Relaxed point defects in La6ZnSi2 (Immm)

Each is one defect in a periodic cell, named by the atoms that it adds and removes. Nearby atoms may have rearranged, and its site needn't be the most stable one. Unless it was free, the lattice is the bulk crystal's, which may come from another functional.

One interstitial N atom (La36NSi12Zn6, net moment 0.1 μB), relaxed in r2SCAN with the lattice free:
55
Lattice="0.0181 -10.3522 -0.0069 -0.0047 0.0071 10.5235 -15.0305 -25.8644 -15.7959" pbc="T T T"
La -15.018 -27.944 -13.157
La -12.071 -25.867 -12.37
Si -15.001 -31.067 -11.706
La -12.619 -29.259 -10.528
Zn -15.001 -25.922 -10.543
La -12.647 -22.532 -10.401
La -12.076 -25.794 -8.697
La -14.914 -34.142 -7.911
N -12.505 -23.294 -7.898
La -10.077 -22.799 -7.892
La -9.96 -18.664 -7.928
La -12.916 -31.147 -7.105
La -7.058 -20.726 -7.072
Si -9.959 -25.933 -6.473
La -12.363 -24.057 -5.394
Si -15.003 -29.703 -5.266
La -12.373 -27.682 -5.274
Zn -10.009 -20.667 -5.253
La -7.63 -17.337 -5.261
La -7.6 -13.767 -5.266
Zn -14.984 -25.88 -5.243
Si -9.99 -25.874 -4.096
La -7.051 -20.731 -3.457
La -12.921 -31.074 -3.432
La -9.971 -22.735 -2.678
La -9.992 -18.645 -2.638
La -4.977 -17.599 -2.618
La -4.955 -13.476 -2.611
La -7.901 -15.525 -1.831
La -2.092 -5.199 -1.799
Si -4.983 -10.368 -1.19
Si -9.994 -27.231 -0.012
Si -9.97 -24.505 -0.034
La -7.362 -22.488 -0.015
Zn -10.03 -20.702 -0.029
La -7.365 -18.938 -0.024
Zn -4.981 -15.538 -0.003
La -2.597 -12.139 0.018
La -2.6 -8.589 0.008
Si 0.009 -6.572 0.028
Si -4.997 -10.357 1.19
La -7.888 -15.526 1.799
La -2.078 -5.2 1.832
La -5.007 -17.6 2.604
La -4.984 -13.478 2.612
La 0.01 -8.341 2.671
La -2.91 -10.346 3.451
Zn -4.983 -15.535 5.259
La -2.332 -13.739 5.255
Si -4.981 -11.754 5.261
Si -5.003 -8.963 5.263
La -2.38 -6.958 5.267
Si -0.002 -5.144 6.466
La -2.903 -10.351 7.066
La -0.019 -2.06 7.929
